Relaxed structures from a DFT study of the recoil ejection of Cu from the surface of bare Cu(110)

They can include metastable forms, forms that only their symmetry keeps from distorting, and reference structures, such as a clean host or a free molecule. Many lattices were held, and may come from another functional. Learned potentials proposed many of the starting structures, and made any amorphous part.

A slab (64 Cu atoms), relaxed in r2SCAN with the first 24 atoms held:
64
Lattice="10.07 0 0 0 7.1206 0 0 0 22.7" pbc="T T F"
Cu 1.259 1.78 2
Cu 3.776 1.78 2
Cu 6.294 1.78 2
Cu 8.811 1.78 2
Cu 1.259 5.34 2
Cu 3.776 5.34 2
Cu 6.294 5.34 2
Cu 8.811 5.34 2
Cu 0 0 3.259
Cu 2.518 0 3.259
Cu 5.035 0 3.259
Cu 7.553 0 3.259
Cu 0 3.56 3.259
Cu 2.518 3.56 3.259
Cu 5.035 3.56 3.259
Cu 7.553 3.56 3.259
Cu 1.259 1.78 4.518
Cu 3.776 1.78 4.518
Cu 6.294 1.78 4.518
Cu 8.811 1.78 4.518
Cu 1.259 5.34 4.518
Cu 3.776 5.34 4.518
Cu 6.294 5.34 4.518
Cu 8.811 5.34 4.518
Cu 0 0 5.808
Cu 2.517 0 5.807
Cu 5.035 0 5.808
Cu 7.552 0.001 5.808
Cu 0 3.56 5.808
Cu 2.517 3.56 5.808
Cu 5.035 3.56 5.808
Cu 7.553 3.56 5.808
Cu 1.258 1.78 7.099
Cu 3.776 1.78 7.099
Cu 6.293 1.78 7.1
Cu 8.811 1.78 7.099
Cu 1.258 5.34 7.099
Cu 3.776 5.34 7.099
Cu 6.293 5.341 7.099
Cu 8.811 5.341 7.099
Cu -0.001 0 8.368
Cu 2.517 0 8.368
Cu 5.035 0 8.368
Cu 7.552 0.001 8.368
Cu -0.001 3.56 8.368
Cu 2.517 3.56 8.368
Cu 5.034 3.56 8.368
Cu 7.552 3.56 8.368
Cu 1.258 1.78 9.7
Cu 3.775 1.78 9.701
Cu 6.293 1.78 9.702
Cu 8.811 1.78 9.701
Cu 1.258 5.34 9.7
Cu 3.776 5.34 9.7
Cu 6.293 5.341 9.7
Cu 8.81 5.34 9.7
Cu 0 0 10.841
Cu 2.517 0 10.841
Cu 5.034 -0.001 10.841
Cu 7.552 0 10.841
Cu -0.001 3.561 10.841
Cu 2.517 3.56 10.841
Cu 5.034 3.561 10.841
Cu 7.552 3.561 10.841
